Relaxed structures from a DFT study of the reaction Zr-O + NH3 → Zr-NH2 + H-O of one molecule with one Zr-O bond in amorphous ZrO2

They can include metastable forms, forms that only their symmetry keeps from distorting, and reference structures, such as a clean host or a free molecule. Many lattices were held, and may come from another functional. Learned potentials proposed many of the starting structures, and made any amorphous part.

A cell of the film with the gas or its products, at a minimum along the reaction's path (3 H, 1 N, 72 O and 36 Zr atoms), relaxed in r2SCAN+rVV10:
112
Lattice="10.782 -0.2417 0.271 -0.2384 11.3992 0.0377 0.2715 0.0354 10.8581" pbc="T T T"
O 2.549 5.73 0.288
Zr 7.779 9.093 0.395
O 3.321 2.998 0.589
Zr 0.218 10.719 0.563
Zr 3.756 0.991 0.653
O 9.966 6.167 0.72
O 7.511 7.155 0.876
O 4.958 7.566 0.937
Zr 0.684 5.078 1.03
O 5.553 4.6 1.083
O 5.605 1.805 1.426
Zr 2.773 7.59 1.371
O 1.508 9.298 1.375
O 9.534 9.133 1.521
O 9.903 3.651 1.799
O 6.654 10.268 1.846
O 9.411 0.999 2.02
O 1.229 0.309 2.15
O 0.988 6.804 2.138
O 3.74 10.948 2.097
Zr 7.328 0.938 2.247
Zr 6.166 6.239 2.153
Zr 3.888 4.025 2.342
O 3.812 6.107 2.595
Zr 9.868 7.36 2.619
O 1.854 4.297 2.701
O 8.134 5.918 2.946
O 3.381 8.576 3.175
Zr 5.115 9.964 3.19
O 7.349 2.712 3.329
Zr 1.896 10.126 3.305
O 5.819 7.761 3.578
O 0.314 8.845 3.639
Zr 10.676 0.917 3.727
O 4.16 2.615 3.655
Zr 8.789 4.156 3.656
O 6.278 0.3 3.922
O 5.524 4.859 3.859
O 10.307 2.886 4.081
O 8.623 8.158 4.14
O 1.61 2.037 4.181
Zr 3.95 6.877 4.463
O 10.334 5.41 4.581
O 8.819 11.103 4.564
Zr 1.233 4.139 4.68
O 3.305 10.827 4.713
Zr 5.753 2.939 4.799
O 0.667 11.105 4.788
O 5.735 9.605 5.23
Zr 7.029 7.892 5.311
H 9.961 2.308 5.394
O 2.543 5.764 5.392
Zr 9.905 9.371 5.406
O 8.245 4.072 5.619
H 9.562 0.7 5.804
Zr 2.453 1.16 5.773
O 3.12 8.294 5.772
Zr 7.063 11.189 5.858
O 7.135 1.79 5.995
O 4.432 1.561 6.085
N 9.898 1.594 6.15
O 2.234 3.201 6.219
O 5.14 6.708 6.21
O 10.241 7.574 6.434
O 7.94 9.341 6.364
Zr 9.533 5.617 6.548
Zr 4.11 9.975 6.456
H 10.792 1.456 6.628
O 7.66 6.512 6.57
O 5.525 3.788 6.722
O 10.695 3.945 6.848
Zr 8.423 2.73 7.347
Zr 3.028 6.815 7.305
O 1.127 1.283 7.438
O 10.337 9.973 7.371
O 2.78 11 7.508
O 5.682 11.166 7.512
O 8.47 0.3 7.742
Zr 6.22 5.459 7.662
Zr 4.962 2.104 7.949
Zr 1.126 3.319 8.029
O 8.118 4.611 8.148
O 4.249 8.756 8.109
O 2.188 5.14 8.191
O 1.71 8.05 8.216
Zr 10.502 8.156 8.391
O 10.139 6.108 8.56
Zr 10.364 0.076 8.705
O 6.973 2.169 8.694
O 3.148 2.676 8.686
O 4.401 6.179 8.72
O 9.895 2.287 8.88
Zr 2.558 9.794 9.144
Zr 7.136 0.068 9.257
O 5.363 3.921 9.277
O 6.809 6.537 9.359
O 0.498 9.987 9.452
Zr 3.432 4.476 9.712
O 9.004 8.1 9.714
Zr 5.276 7.866 9.8
O 5.224 0.976 9.881
O 6.363 9.563 9.97
Zr 8.746 5.99 10.053
O 8.699 10.71 10.122
O 0.926 3.852 10.172
O 0.305 1.058 10.31
O 3.36 8.426 10.395
O 2.486 11.256 10.543
Zr 6.583 3.076 10.725
O 8.355 4.035 10.774
O 7.954 1.464 10.984
Zr 9.893 2.423 11.085

A cell of the film with the gas or its products, at a minimum along the reaction's path (3 H, 1 N, 72 O and 36 Zr atoms), relaxed in r2SCAN+rVV10:
112
Lattice="10.782 -0.2417 0.271 -0.2384 11.3992 0.0377 0.2715 0.0354 10.8581" pbc="T T T"
Zr 9.569 2.393 0.255
O 2.504 5.748 0.251
Zr 7.713 9.125 0.337
Zr 0.177 10.689 0.488
Zr 3.687 1.019 0.59
O 3.213 3.027 0.59
O 9.907 6.116 0.691
O 7.536 7.19 0.918
O 4.957 7.598 0.896
Zr 0.658 5.093 1.011
O 5.464 4.62 1.056
Zr 2.743 7.582 1.329
O 1.51 9.287 1.308
O 5.494 1.903 1.416
O 9.478 9.143 1.468
O 6.59 10.285 1.798
O 9.982 3.585 1.927
O 3.719 10.98 2.028
O 1.131 0.274 2.072
O 9.241 1.06 2.093
Zr 6.136 6.248 2.108
O 0.901 6.864 2.074
Zr 7.2 0.973 2.21
Zr 3.837 4.031 2.333
O 3.802 6.119 2.532
Zr 9.751 7.365 2.548
O 1.841 4.465 2.709
O 8.081 5.875 2.952
O 3.346 8.567 3.124
Zr 5.067 9.947 3.16
Zr 1.833 10.099 3.2
O 7.258 2.787 3.272
O 5.785 7.753 3.556
O 0.249 8.889 3.581
Zr 10.572 0.964 3.686
O 1.568 2.23 3.705
O 4.07 2.564 3.747
Zr 8.771 4.115 3.667
O 5.391 4.846 3.834
O 6.256 0.295 3.896
O 8.584 8.157 4.125
O 10.105 2.765 4.444
Zr 3.927 6.845 4.426
Zr 1.078 4.159 4.628
O 10.307 5.374 4.576
O 3.366 10.823 4.578
O 8.85 11.147 4.635
O 0.762 11.237 4.674
Zr 5.809 3.004 4.829
Zr 2.782 1.38 5
O 5.704 9.613 5.218
Zr 6.989 7.916 5.309
O 2.522 5.716 5.386
Zr 9.894 9.416 5.377
O 8.076 4.217 5.6
O 3.112 8.296 5.722
Zr 7.056 11.213 5.839
O 7.244 1.839 5.886
H 9.835 0.643 6.017
O 4.543 1.603 6.006
H 0.303 1.899 6.034
O 1.988 2.942 6.095
O 5.14 6.69 6.152
O 7.933 9.371 6.329
O 10.22 7.592 6.395
Zr 4.065 10.015 6.428
Zr 9.467 5.666 6.553
N 10.202 1.323 6.67
O 5.474 3.833 6.699
O 7.646 6.649 6.684
O 10.588 3.974 6.882
Zr 8.558 2.708 7.232
Zr 2.998 6.809 7.254
O 10.364 9.983 7.317
O 2.785 11.047 7.529
O 5.616 11.212 7.466
O 8.351 0.308 7.669
Zr 6.241 5.463 7.65
Zr 4.969 2.145 7.909
H 2.131 0.761 7.959
Zr 1.057 3.335 8.04
O 1.307 1.29 8.139
O 8.122 4.618 8.136
O 2.147 5.129 8.15
O 4.219 8.766 8.051
O 1.677 8.043 8.154
Zr 10.464 8.178 8.361
O 10.124 6.132 8.54
Zr 10.275 0.136 8.592
O 6.991 2.215 8.61
O 3.188 2.778 8.599
O 4.376 6.188 8.665
O 9.84 2.357 8.967
Zr 2.524 9.757 9.114
Zr 7.081 0.111 9.214
O 5.364 3.957 9.256
O 6.765 6.514 9.399
O 0.476 9.964 9.401
Zr 3.427 4.506 9.675
O 8.952 8.093 9.682
Zr 5.248 7.874 9.755
O 5.2 1.063 9.852
O 6.29 9.588 9.92
Zr 8.724 5.987 10.019
O 8.617 10.702 10.016
O 0.872 3.858 10.17
O 3.332 8.39 10.342
O 2.45 11.268 10.47
O 10.871 0.77 10.688
Zr 6.561 3.103 10.684
O 8.32 4.061 10.843
O 7.871 1.464 10.959

A cell of the film after the reaction (3 H, 1 N, 72 O and 36 Zr atoms), relaxed in r2SCAN+rVV10:
112
Lattice="10.782 -0.2417 0.271 -0.2384 11.3992 0.0377 0.2715 0.0354 10.8581" pbc="T T T"
O 2.497 5.78 0.245
Zr 9.572 2.413 0.265
Zr 7.718 9.139 0.34
Zr 0.179 10.697 0.502
Zr 3.699 1.037 0.599
O 3.214 3.043 0.606
O 9.912 6.129 0.704
O 7.538 7.205 0.922
O 4.959 7.603 0.892
Zr 0.666 5.11 1.027
O 5.462 4.631 1.057
Zr 2.755 7.604 1.318
O 1.524 9.322 1.295
O 5.495 1.929 1.429
O 9.483 9.157 1.474
O 6.601 10.303 1.802
O 9.989 3.599 1.94
O 3.728 10.984 2.008
O 1.146 0.297 2.075
O 9.251 1.069 2.103
Zr 6.138 6.256 2.108
O 0.915 6.886 2.078
Zr 7.208 0.992 2.216
Zr 3.849 4.028 2.357
O 3.803 6.125 2.53
Zr 9.761 7.377 2.557
O 1.848 4.462 2.721
O 8.085 5.89 2.961
O 3.354 8.581 3.117
Zr 5.076 9.962 3.16
Zr 1.848 10.12 3.204
O 7.264 2.802 3.278
O 5.789 7.761 3.554
O 0.259 8.91 3.577
Zr 10.583 0.979 3.699
Zr 8.776 4.129 3.676
O 1.576 2.227 3.765
O 4.06 2.568 3.784
O 5.394 4.847 3.833
O 6.268 0.318 3.901
O 8.596 8.175 4.129
Zr 3.93 6.853 4.421
O 10.106 2.773 4.461
Zr 1.09 4.17 4.642
O 10.315 5.388 4.578
O 3.388 10.84 4.561
O 0.774 11.239 4.687
O 8.875 11.176 4.667
Zr 5.808 3.003 4.837
Zr 2.766 1.366 5.083
O 5.732 9.629 5.2
Zr 6.997 7.929 5.305
O 2.528 5.724 5.392
Zr 9.907 9.427 5.386
O 8.08 4.236 5.609
O 3.115 8.298 5.71
Zr 7.073 11.227 5.844
O 7.257 1.853 5.891
O 4.553 1.599 6.031
H 9.915 0.653 6.075
H 0.355 1.944 6.063
O 2.001 2.985 6.132
O 5.147 6.699 6.147
O 7.943 9.382 6.332
O 10.234 7.605 6.399
Zr 4.08 10.009 6.42
Zr 9.466 5.687 6.554
N 10.268 1.352 6.717
O 5.47 3.843 6.704
O 7.651 6.67 6.693
O 10.585 3.997 6.885
Zr 8.571 2.72 7.24
Zr 3.008 6.825 7.253
O 10.357 9.993 7.33
O 2.765 10.992 7.468
O 5.639 11.21 7.475
O 8.381 0.341 7.671
Zr 6.247 5.475 7.652
Zr 4.971 2.163 7.924
Zr 1.039 3.387 8.046
O 4.234 8.757 8.039
O 8.124 4.63 8.141
O 1.339 1.317 8.184
O 2.149 5.151 8.168
O 1.684 8.056 8.156
Zr 10.471 8.192 8.368
O 10.126 6.145 8.545
Zr 10.299 0.146 8.617
O 6.995 2.229 8.61
O 3.19 2.79 8.645
O 4.383 6.2 8.667
H 2.017 1.115 8.852
O 9.825 2.398 8.99
Zr 2.527 9.791 9.075
Zr 7.096 0.127 9.21
O 5.372 3.974 9.261
O 6.772 6.529 9.4
O 0.479 9.983 9.409
Zr 3.437 4.529 9.691
Zr 5.253 7.896 9.749
O 8.961 8.108 9.692
O 5.217 1.082 9.862
O 6.304 9.604 9.921
Zr 8.726 6.002 10.027
O 8.629 10.721 10.021
O 0.874 3.875 10.183
O 3.349 8.444 10.341
O 2.44 11.357 10.407
O 10.886 0.788 10.694
Zr 6.566 3.12 10.69
O 8.322 4.082 10.86
O 7.877 1.484 10.969

A cell of the film with the gas or its products, at a minimum along the reaction's path (3 H, 1 N, 72 O and 36 Zr atoms), relaxed in r2SCAN+rVV10:
112
Lattice="10.782 -0.2417 0.271 -0.2384 11.3992 0.0377 0.2715 0.0354 10.8581" pbc="T T T"
O 2.642 5.662 0.395
Zr 7.811 9.197 0.353
O 3.391 3.001 0.54
Zr 0.25 10.844 0.57
Zr 3.852 1.022 0.666
O 9.956 6.242 0.679
O 7.549 7.248 0.84
Zr 0.647 5.152 0.947
O 5.028 7.757 0.888
O 5.633 4.609 1.234
O 5.752 1.676 1.327
Zr 2.824 7.658 1.33
O 1.55 9.37 1.312
O 9.572 9.206 1.471
O 9.951 3.612 1.849
O 6.734 10.289 1.935
O 9.549 0.927 1.955
O 1.357 0.406 2.112
Zr 6.189 6.415 2.088
O 1.023 6.878 2.089
O 3.815 10.926 2.059
Zr 7.441 0.938 2.209
Zr 3.622 4.192 2.296
O 1.6 4.262 2.547
O 4.011 6.237 2.522
Zr 9.888 7.435 2.568
O 8.226 5.94 2.937
O 3.351 8.595 3.159
Zr 5.124 9.963 3.236
Zr 1.957 10.202 3.243
O 4.486 2.687 3.304
O 7.454 2.729 3.257
H 6.283 4.263 3.366
O 5.813 7.854 3.593
O 0.36 8.929 3.604
Zr 10.764 1.027 3.741
Zr 8.965 4.142 3.667
O 6.317 0.442 3.97
O 1.796 2.136 4.093
N 6.013 4.973 4.066
O 8.655 8.29 4.079
O 3.353 4.763 4.319
O 10.262 2.76 4.498
H 5.069 4.807 4.468
Zr 3.643 6.844 4.512
O 9.207 -0.152 4.587
O 10.409 5.421 4.57
O 3.404 10.848 4.632
Zr 5.773 2.451 4.748
Zr 1.352 4.274 4.714
H 6.737 5.052 4.791
O 0.76 11.208 4.756
Zr 7.09 7.987 5.241
O 5.847 9.712 5.256
Zr 9.994 9.461 5.385
O 8.286 4.219 5.595
O 2.019 6.211 5.698
Zr 2.388 1.234 5.75
O 3.235 8.438 5.822
O 7.421 1.837 5.908
Zr 7.285 11.234 5.864
O 4.455 1.455 6.048
O 4.918 6.51 6.163
O 2.25 3.264 6.258
O 10.182 7.649 6.409
O 8.051 9.384 6.37
Zr 4.177 10.139 6.446
Zr 9.538 5.696 6.516
O 7.552 6.529 6.48
O 5.621 3.669 6.635
O 10.592 3.939 6.897
O 0.943 1.402 7.205
Zr 8.56 2.848 7.284
O 10.46 10.008 7.337
Zr 2.992 6.911 7.372
O 6.047 -0.096 7.455
O 2.753 11.076 7.498
O 8.663 0.459 7.619
Zr 6.142 5.429 7.621
Zr 5.005 2.129 7.956
Zr 1.108 3.365 8
O 8.101 4.664 8.103
O 4.323 8.899 8.113
O 2.189 5.176 8.244
O 1.697 8.157 8.254
Zr 10.506 8.224 8.375
O 10.128 6.17 8.528
Zr 10.468 0.125 8.648
O 7.075 2.255 8.64
O 3.17 2.687 8.645
O 4.419 6.215 8.757
O 9.921 2.36 8.889
Zr 2.584 9.868 9.149
Zr 7.238 0.196 9.191
O 5.399 3.95 9.258
O 6.819 6.601 9.285
O 0.521 10.075 9.458
Zr 3.445 4.482 9.699
Zr 5.331 7.972 9.736
O 9.002 8.176 9.68
O 5.306 1.056 9.832
O 6.409 9.699 9.95
Zr 8.726 6.048 9.999
O 8.747 10.8 10.059
O 0.423 1.15 10.228
O 0.944 3.909 10.157
O 3.368 8.391 10.324
O 2.567 11.327 10.524
Zr 6.627 3.137 10.76
O 8.394 4.11 10.757
O 8.064 1.547 10.96
Zr 9.958 2.446 11.057

A cell of the film with the gas or its products, at a minimum along the reaction's path (3 H, 1 N, 72 O and 36 Zr atoms), relaxed in r2SCAN+rVV10:
112
Lattice="10.782 -0.2417 0.271 -0.2384 11.3992 0.0377 0.2715 0.0354 10.8581" pbc="T T T"
Zr 7.847 9.163 0.395
O 2.64 5.7 0.461
Zr 0.229 11.021 0.536
O 3.413 3.025 0.598
Zr 3.845 1.04 0.656
O 5.035 7.598 0.75
O 7.558 7.15 0.776
O 10.19 6.47 1.001
Zr 0.665 5.137 1.088
O 5.725 1.69 1.347
Zr 3.02 7.646 1.283
O 5.604 4.556 1.354
O 1.33 9.225 1.448
O 9.584 9.417 1.461
O 6.76 10.403 1.813
O 9.622 0.994 1.925
O 9.785 3.772 1.854
O 1.407 0.425 2.12
Zr 6.166 6.428 2.062
O 3.824 10.97 2.053
Zr 7.472 0.995 2.205
Zr 3.589 4.188 2.422
O 1.415 6.767 2.438
O 1.526 4.003 2.485
Zr 10.518 7.819 2.488
O 4.082 6.295 2.683
O 3.467 8.68 3.06
O 6.151 8.127 3.23
Zr 5.242 10.004 3.217
O 7.4 2.753 3.282
Zr 2.117 10.312 3.254
O 4.361 2.692 3.447
H 5.859 4.586 3.444
O 7.73 5.99 3.392
Zr 8.829 4.236 3.697
Zr 10.765 1.021 3.753
O 9.119 8.318 3.919
O 6.411 0.376 3.97
O 0.912 8.721 3.993
O 1.718 2.114 4.221
O 2.932 4.961 4.271
Zr 2.562 7.021 4.272
O 10.149 2.743 4.412
N 5.7 4.688 4.446
O 9.324 -0.187 4.602
O 10.361 5.377 4.568
H 4.768 5.033 4.715
O 3.525 10.844 4.655
Zr 5.823 2.507 4.83
Zr 1.159 4.101 4.793
O 0.862 11.183 4.754
H 6.44 5.252 4.859
Zr 7.395 7.872 4.858
O 5.925 9.54 5.215
Zr 10.177 9.436 5.446
O 8.299 4.148 5.657
Zr 2.453 1.212 5.844
O 3.197 8.31 5.756
Zr 7.329 11.129 5.837
O 7.455 1.746 5.904
O 1.644 6.197 5.913
O 4.483 1.505 6.122
O 8.188 9.29 6.144
O 2.269 3.246 6.326
O 7.506 6.504 6.298
O 4.756 6.267 6.391
Zr 4.265 9.965 6.392
O 10.173 7.619 6.483
Zr 9.552 5.662 6.567
O 5.767 3.572 6.78
O 10.579 3.845 6.9
O 1.005 1.354 7.294
Zr 8.491 2.829 7.305
Zr 3.022 6.795 7.34
O 10.511 9.982 7.379
O 2.863 11.037 7.428
O 5.878 11.124 7.452
O 8.665 0.392 7.621
Zr 6.106 5.444 7.604
Zr 4.982 2.122 8.032
Zr 1.117 3.335 8.066
O 8.143 4.717 8.113
O 4.283 8.805 8.066
O 2.208 5.106 8.305
O 1.771 8.13 8.369
Zr 10.595 8.181 8.426
O 10.183 6.136 8.591
Zr 10.431 0.124 8.663
O 7.056 2.196 8.701
O 3.159 2.661 8.748
O 9.885 2.376 8.9
O 4.383 6.222 8.939
O 6.878 6.71 9.124
Zr 2.58 9.92 9.113
Zr 7.224 0.136 9.177
O 5.401 3.946 9.324
O 0.527 10.121 9.474
Zr 5.338 7.998 9.638
O 9.098 8.177 9.735
O 5.259 0.908 9.812
Zr 3.45 4.49 9.785
Zr 8.648 6.077 9.919
O 6.481 9.643 9.95
O 8.741 10.834 10.104
O 0.434 1.259 10.186
O 0.902 3.975 10.248
O 3.485 8.697 10.429
O 2.501 11.316 10.583
Zr 6.613 3.182 10.835
O 8.356 4.211 10.767
O 8.074 1.642 11.019
Zr 9.936 2.541 11.074

A cell of the film after the reaction (3 H, 1 N, 72 O and 36 Zr atoms), relaxed in r2SCAN+rVV10:
112
Lattice="10.782 -0.2417 0.271 -0.2384 11.3992 0.0377 0.2715 0.0354 10.8581" pbc="T T T"
O 2.64 5.657 0.414
Zr 7.819 9.172 0.353
O 3.392 3.012 0.577
Zr 0.273 10.837 0.582
Zr 3.869 1.039 0.682
O 9.957 6.242 0.706
O 7.535 7.241 0.881
O 5.019 7.645 0.898
Zr 0.644 5.148 0.97
O 5.792 1.677 1.288
O 1.547 9.359 1.341
O 5.776 4.418 1.386
Zr 2.835 7.644 1.35
O 9.576 9.218 1.477
O 9.923 3.63 1.858
O 6.733 10.281 1.889
O 9.549 0.949 1.964
O 1.362 0.405 2.129
H 6.206 3.856 2.083
O 1.036 6.87 2.124
O 3.815 10.928 2.063
Zr 7.451 0.919 2.197
Zr 6.209 6.426 2.223
Zr 3.573 4.157 2.403
O 1.555 4.24 2.571
O 4.029 6.192 2.552
Zr 9.911 7.453 2.596
O 8.24 5.98 2.966
O 7.416 2.771 3.187
O 3.366 8.58 3.175
Zr 5.146 9.999 3.235
O 4.452 2.603 3.28
Zr 1.966 10.197 3.265
O 5.86 7.9 3.588
O 0.368 8.929 3.639
Zr 8.919 4.159 3.669
Zr 10.766 1.037 3.751
O 6.365 0.411 3.913
O 1.77 2.163 4.114
N 5.989 4.981 4.12
O 8.668 8.315 4.099
O 3.278 4.74 4.362
O 10.209 2.76 4.505
Zr 3.582 6.816 4.54
O 9.212 -0.133 4.586
O 10.378 5.434 4.589
O 3.409 10.863 4.648
Zr 5.802 2.742 4.701
H 6.805 5.187 4.708
Zr 1.284 4.27 4.752
H 5.234 5.15 4.79
O 0.769 11.218 4.765
Zr 7.11 8.02 5.269
O 5.829 9.713 5.261
Zr 9.992 9.491 5.407
O 8.279 4.213 5.612
Zr 2.425 1.259 5.748
O 1.973 6.209 5.734
Zr 7.48 -0.111 5.767
O 3.166 8.431 5.827
O 7.334 1.881 5.884
O 4.462 1.584 5.996
O 4.852 6.538 6.211
O 2.231 3.28 6.281
O 10.146 7.663 6.436
O 8.034 9.44 6.371
Zr 4.159 10.085 6.44
Zr 9.522 5.703 6.541
O 7.537 6.556 6.517
O 5.591 3.739 6.689
O 10.588 3.938 6.896
O 0.984 1.385 7.226
Zr 8.572 2.838 7.249
O 6.03 -0.094 7.425
Zr 2.976 6.897 7.407
O 10.475 10.006 7.352
O 2.827 11.12 7.519
O 8.673 0.504 7.56
Zr 6.142 5.451 7.654
Zr 4.995 2.124 7.901
Zr 1.111 3.356 8.011
O 8.104 4.649 8.109
O 4.311 8.865 8.118
O 2.18 5.17 8.28
O 1.701 8.161 8.293
Zr 10.512 8.222 8.395
O 10.136 6.158 8.545
Zr 10.463 0.137 8.643
O 7.074 2.232 8.595
O 3.179 2.681 8.655
O 4.411 6.209 8.796
O 9.932 2.362 8.882
Zr 7.234 0.138 9.13
Zr 2.599 9.886 9.157
O 5.408 3.958 9.297
O 6.827 6.577 9.335
O 0.54 10.082 9.467
Zr 3.444 4.459 9.725
O 9.014 8.134 9.704
O 5.339 1.075 9.831
Zr 5.325 7.947 9.764
Zr 8.736 6.029 10.026
O 6.395 9.673 9.953
O 8.736 10.723 9.959
O 0.401 1.13 10.235
O 0.946 3.887 10.187
O 3.385 8.44 10.368
O 2.584 11.34 10.541
Zr 6.684 2.994 10.615
O 8.4 4.055 10.742
O 8.106 1.456 10.891
Zr 9.967 2.448 11.061

A cell of the film with the gas or its products, at a minimum along the reaction's path (3 H, 1 N, 72 O and 36 Zr atoms), relaxed in r2SCAN+rVV10:
112
Lattice="10.8604 0.1515 -0.11 0.1508 10.7587 0.045 -0.1126 0.0447 11.4632" pbc="T T T"
H 10.281 7.748 0.041
O 10.114 3.044 0.331
O 10.005 9.211 0.286
O 0.243 0.581 0.37
O 2.095 2.872 0.387
Zr 10.35 5.08 0.431
Zr 7.999 9.445 0.351
Zr 6.943 5.741 0.484
Zr 3.689 7.544 0.728
O 6.115 3.823 1.189
O 7.705 7.646 1.2
O 6.671 10.717 1.188
Zr 4.662 10.681 1.377
O 1.708 8.936 1.472
Zr 0.901 1.948 1.679
O 8.6 4.949 1.765
O 2.715 6.356 2.03
O 10.443 6.835 1.971
O 8.95 10.42 2.028
O 2.721 0.708 2.156
O 0.378 4.104 2.367
O 4.343 8.751 2.427
Zr 10.54 9.079 2.375
O 6.152 6.17 2.607
O 5.302 1.122 2.974
O 10.164 1.841 2.955
Zr 7.375 0.547 3.068
O 7.571 2.574 3.068
Zr 8.508 6.618 3.068
Zr 6.007 4.026 3.242
Zr 1.214 5.861 3.213
Zr 9.367 3.625 3.405
Zr 2.5 9.117 3.531
O 4.109 3.598 3.599
O 9.174 8.432 3.653
O 0.761 10.286 3.694
Zr 3.553 1.692 3.809
O 6.646 9.513 3.847
O 1.042 7.778 3.898
Zr 5.476 7.737 4.039
O 7.777 4.855 4.146
O 1.605 2.323 4.209
O 10.122 5.638 4.283
O 3.592 10.434 4.655
O 8.651 0.151 4.751
O 7.387 7.171 4.772
O 3.54 7.806 4.838
Zr 10.582 0.983 4.875
O 1.865 5.247 5.093
O 5.203 5.988 5.202
O 9.661 2.834 5.284
Zr 8.041 9.052 5.381
O 6.22 3.495 5.472
O 3.73 1.873 5.918
Zr 2.077 3.328 5.984
Zr 7.034 5.398 5.978
O 9.777 7.99 6.103
O 5.853 8.786 6.136
Zr 10.709 6.172 6.187
Zr 3.464 6.343 6.328
Zr 4.648 10.443 6.401
O 6.081 0.936 6.624
O 0.798 1.766 6.626
O 3.704 4.31 6.787
O 8.984 4.933 6.837
O 0.136 10.184 6.78
Zr 5.238 2.846 7.037
O 1.603 6.888 7.117
O 0.717 4.303 7.239
Zr 9.95 3.148 7.379
O 7.536 6.893 7.379
O 8.083 9.573 7.429
O 3.097 10.331 7.667
O 8.793 1.538 7.894
O 6.255 4.616 7.854
O 4.605 7.028 7.941
Zr 10.08 8.98 7.857
Zr 1.168 0.426 8.191
Zr 6.381 8.218 8.307
O 10.127 6.791 8.397
Zr 7.23 0.506 8.528
O 5.447 10.054 8.47
O 2.945 1.95 8.625
Zr 8.177 5.477 8.92
O 5.68 1.858 8.953
O 0.928 8.655 9.03
O 0.435 2.221 9.146
O 2.901 5.302 9.057
O 9.114 3.726 9.19
Zr 1.363 6.547 9.165
Zr 4.929 5.464 9.413
O 10.394 10.677 9.394
Zr 3.945 0.329 9.559
O 6.599 6.829 9.765
O 7.515 9.466 9.835
Zr 2.223 3.422 9.979
H 10.374 7.041 10.083
O 2.19 10.799 10.149
O 4.304 3.697 10.243
Zr 9.714 1.829 10.267
O 6.716 4.444 10.288
O 0.734 4.836 10.305
O 7.701 1.377 10.498
O 2.348 7.608 10.681
O 8.663 5.869 10.864
Zr 5.976 2.679 10.961
N 10.754 7.089 11.042
Zr 0.902 9.537 10.981
O 4.442 1.33 11.296
H 0.887 7.11 11.346
O 4.311 9.463 11.262
O 4.832 6.256 11.399

A cell of the film with the gas or its products, at a minimum along the reaction's path (3 H, 1 N, 72 O and 36 Zr atoms), relaxed in r2SCAN+rVV10:
112
Lattice="10.8604 0.1515 -0.11 0.1508 10.7587 0.045 -0.1126 0.0447 11.4632" pbc="T T T"
Zr 10.303 4.725 -0.071
O 10.03 9.039 0.25
O 1.93 2.915 0.256
Zr 8.035 9.418 0.28
O 0.275 0.487 0.384
O 9.954 2.813 0.421
Zr 6.976 5.758 0.465
H 1.099 6.943 0.489
Zr 3.726 7.572 0.693
H 10.383 6.867 1.102
O 6.132 3.832 1.156
O 7.669 7.669 1.189
O 6.677 10.639 1.177
Zr 4.68 10.689 1.367
O 1.71 8.964 1.499
Zr 0.902 1.913 1.657
O 8.618 5.026 1.704
O 8.987 10.506 1.906
O 2.692 6.407 1.994
O 2.741 0.792 2.093
O 10.368 7.043 2.072
O 0.336 4.19 2.162
O 4.344 8.757 2.415
Zr 10.528 9.208 2.37
O 6.163 6.179 2.611
O 5.339 1.211 2.895
Zr 7.38 0.565 3
O 10.222 1.879 2.965
O 7.627 2.59 3.02
Zr 8.448 6.66 3.058
Zr 6.04 4.018 3.203
Zr 1.221 5.822 3.176
Zr 9.403 3.683 3.319
Zr 2.488 9.091 3.525
O 4.14 3.639 3.561
O 9.136 8.509 3.625
O 0.797 10.327 3.724
Zr 3.572 1.734 3.762
O 6.625 9.56 3.836
O 1.041 7.762 3.894
O 1.65 2.428 4.131
O 7.799 4.87 4.127
Zr 5.458 7.761 4.053
O 10.15 5.65 4.237
O 3.639 10.465 4.575
O 8.634 0.198 4.699
O 7.375 7.199 4.767
Zr 10.546 1.012 4.884
O 3.533 7.838 4.862
O 1.906 5.263 5.039
O 5.195 6.021 5.229
O 9.689 2.877 5.271
Zr 8.034 9.094 5.348
O 6.213 3.512 5.452
O 3.731 1.903 5.876
Zr 2.082 3.332 5.943
Zr 7.025 5.404 5.956
O 9.749 7.985 6.088
O 5.833 8.805 6.11
Zr 10.717 6.193 6.188
Zr 3.422 6.371 6.343
Zr 4.633 10.472 6.353
O 6.069 0.959 6.601
O 0.825 1.736 6.588
O 10.885 10.336 6.685
O 3.67 4.33 6.846
O 8.971 4.915 6.88
Zr 5.231 2.87 7.029
O 1.576 6.846 7.144
O 0.714 4.276 7.164
Zr 9.972 3.154 7.394
O 7.53 6.917 7.353
O 8.049 9.613 7.38
O 3.074 10.304 7.595
O 6.256 4.63 7.841
O 8.763 1.611 7.946
O 4.592 7.04 7.935
Zr 9.992 8.917 7.896
Zr 1.137 0.338 8.138
Zr 6.343 8.228 8.264
O 10.089 6.805 8.396
O 5.428 10.073 8.445
Zr 7.201 0.508 8.499
O 2.97 1.919 8.585
O 5.696 1.883 8.923
Zr 8.178 5.535 8.893
O 0.889 8.659 8.992
O 0.409 2.119 9.1
O 2.886 5.375 9.195
Zr 1.271 6.569 9.313
O 9.202 3.788 9.363
Zr 4.924 5.487 9.404
O 10.306 10.599 9.415
Zr 3.925 0.307 9.557
O 6.591 6.843 9.732
O 7.515 9.433 9.775
Zr 2.265 3.396 9.865
O 0.645 4.65 9.965
O 2.169 10.759 10.097
Zr 9.699 1.696 10.235
O 4.333 3.691 10.192
O 6.762 4.466 10.281
O 7.673 1.314 10.485
O 2.42 7.764 10.634
O 8.718 6.004 10.806
Zr 5.993 2.691 10.925
Zr 0.916 9.46 10.975
H 10.375 7.54 11.176
O 4.349 9.492 11.247
O 4.455 1.337 11.27
N 0.253 6.675 11.324
O 4.85 6.256 11.397
